Relaxed surfaces of CuLiZnTe2 (P-4m2)

Miller indices refer to the conventional cell with roughly a = 4.4 Å, c = 6.3 Å. A slab's termination, or an adsorbate's site, needn't be the most stable one. Unless it was free, the lattice is the bulk crystal's, which may come from another functional.

A (001) slab (4 Cu, 4 Li, 8 Te and 4 Zn atoms), relaxed in r2SCAN:
20
Lattice="6.0733 0 0 0 6.0733 0 0 0 26.9409" pbc="T T F"
Li 4.787 1.194 8.264
Te 1.551 1.47 8.62
Te 4.512 4.436 8.654
Cu 0.521 5.472 9.712
Zn 0.109 2.977 10.213
Zn 2.996 5.907 10.218
Te 4.534 1.457 11.804
Te 1.52 4.464 11.98
Cu 5.938 5.942 13.397
Li 5.949 2.974 13.477
Li 3.121 6.01 13.471
Cu 3.132 2.906 13.55
Te 1.477 1.427 14.967
Te 4.536 4.493 15.143
Zn 0.001 2.871 16.73
Zn 2.887 6.013 16.735
Cu 2.475 2.436 17.235
Te 4.557 1.399 18.294
Te 1.446 4.507 18.328
Li 4.283 4.231 18.684

A (001) slab (2 Cu, 2 Li, 4 Te and 2 Zn atoms), relaxed in r2SCAN with the first 5 atoms held:
10
Lattice="4.2945 0 0 0 4.2945 0 0 0 25.3654" pbc="T T F"
Cu 0 0 10.3
Li 2.147 2.147 10.3
Te 0 2.147 11.895
Zn 2.147 2.147 13.47
Te 2.147 0 15.046
Zn 2.147 2.147 7.061
Te 2.147 0 8.684
Cu 0 0 16.754
Li 2.147 2.147 16.76
Te 0 2.147 18.276

A (112) slab (6 Cu, 6 Li, 12 Te and 6 Zn atoms), relaxed in r2SCAN:
30
Lattice="6.0733 0 0 0 8.7799 0 0 0 25.2381" pbc="T T F"
Te 4.637 2.447 7.039
Li 2.876 4.475 6.997
Te 4.532 6.74 6.955
Zn 5.606 0.147 7.741
Cu 5.739 4.657 7.776
Zn 3.165 6.859 9.206
Te 1.623 0.289 9.307
Li 0.09 2.495 9.285
Cu 3.175 2.519 9.272
Te 1.63 4.695 9.415
Cu 0.092 0.366 11.53
Te 4.63 2.559 11.515
Te 4.614 6.962 11.476
Li 3.074 0.362 11.568
Zn 0.046 4.765 11.565
Zn 3.082 2.669 13.673
Te 1.594 4.876 13.723
Li 0.037 7.072 13.67
Cu 3.129 7.069 13.708
Te 1.577 0.473 13.762
Te 4.666 2.739 15.823
Te 4.66 7.146 15.931
Zn 0.129 0.576 16.032
Cu 0.139 4.915 15.966
Li 3.127 4.94 15.953
Cu 2.702 2.778 17.462
Zn 2.569 7.288 17.497
Li 5.912 2.96 18.241
Te 1.6 4.988 18.2
Te 1.495 0.695 18.283

A (100) slab (8 Cu, 8 Li, 16 Te and 8 Zn atoms), relaxed in r2SCAN:
40
Lattice="4.2945 0 0 0 12.6809 0 0 0 31.438" pbc="T T F"
Te 0 4.715 6.957
Li 2.147 6.465 7.083
Zn 2.147 3.647 7.959
Te 2.147 7.937 9.177
Te 2.147 1.46 9.265
Cu 0 6.372 9.293
Cu 0 0.292 9.871
Li 2.147 6.317 11.269
Zn 2.147 9.402 11.32
Te 0 4.671 11.396
Zn 2.147 3.082 11.45
Te 0 11.013 11.474
Li 2.147 12.606 11.575
Cu 0 6.275 13.53
Te 2.147 7.87 13.514
Te 2.147 1.566 13.634
Cu 0 12.654 13.624
Zn 2.147 9.459 15.635
Te 0 4.697 15.702
Li 2.147 6.286 15.667
Te 0 11.038 15.736
Zn 2.147 3.118 15.803
Li 2.147 12.627 15.771
Cu 0 6.313 17.814
Te 2.147 7.907 17.804
Te 2.147 1.529 17.924
Cu 0 12.616 17.908
Li 2.147 6.266 19.863
Te 0 4.673 19.964
Zn 2.147 9.423 19.988
Te 0 11.011 20.042
Zn 2.147 3.062 20.118
Li 2.147 12.658 20.169
Cu 0 6.632 21.567
Cu 0 0.032 22.145
Te 2.147 7.801 22.173
Te 2.147 1.597 22.261
Zn 2.147 9.988 23.479
Li 2.147 0.125 24.355
Te 0 11.055 24.481

A (113) slab (12 Cu, 12 Li, 24 Te and 12 Zn atoms), relaxed in r2SCAN:
60
Lattice="6.0733 0 0 0 22.1985 0 0 0 24.6681" pbc="T T F"
Te 1.432 13.322 7.333
Te 4.397 2.312 7.352
Li 4.16 13.016 7.801
Cu 6.05 0.781 8.204
Te 1.583 17.739 8.269
Te 4.731 6.532 8.377
Zn 2.385 15.329 8.54
Zn 5.681 4.133 8.593
Li 6.014 19.842 8.641
Li 2.984 8.53 8.67
Te 4.689 10.71 9.204
Cu 2.813 19.585 9.441
Te 1.735 21.879 9.445
Cu 5.897 8.497 9.493
Zn 0.392 12.637 9.604
Zn 3.267 1.872 9.672
Te 4.646 15.036 9.966
Te 1.661 3.97 10.228
Cu 0.162 17.209 10.468
Li 3.169 17.214 10.504
Cu 3.236 6.149 10.561
Li 0.175 6.155 10.597
Te 4.756 19.369 11.047
Te 1.766 8.284 11.118
Zn 3.268 10.49 11.393
Zn 0.116 21.594 11.515
Te 1.667 12.574 11.885
Te 4.653 1.517 11.964
Li 0.018 14.7 12.179
Cu 3.188 14.724 12.212
Cu 0.152 3.619 12.456
Li 3.055 3.643 12.49
Te 1.616 16.827 12.704
Te 4.704 5.769 12.783
Zn 3.153 18.948 13.153
Zn 0.231 7.853 13.275
Te 4.803 10.059 13.55
Te 1.719 21.172 13.621
Cu 0.199 12.194 14.108
Li 3.212 12.188 14.071
Li 0.132 1.129 14.164
Cu 3.198 1.135 14.2
Te 4.698 14.374 14.44
Te 1.61 3.307 14.702
Zn 0.231 16.471 14.996
Zn 3.429 5.706 15.064
Cu 2.86 9.846 15.176
Te 4.772 18.663 15.223
Cu 5.849 20.956 15.227
Te 1.652 7.633 15.464
Li 6.021 9.813 15.999
Li 2.977 20.7 16.027
Zn 5.422 3.014 16.128
Zn 2.644 14.21 16.076
Te 1.694 11.811 16.292
Te 4.62 0.604 16.4
Cu 3.013 17.562 16.464
Li 1.123 5.327 16.867
Te 4.469 5.021 17.335
Te 1.361 16.031 17.317
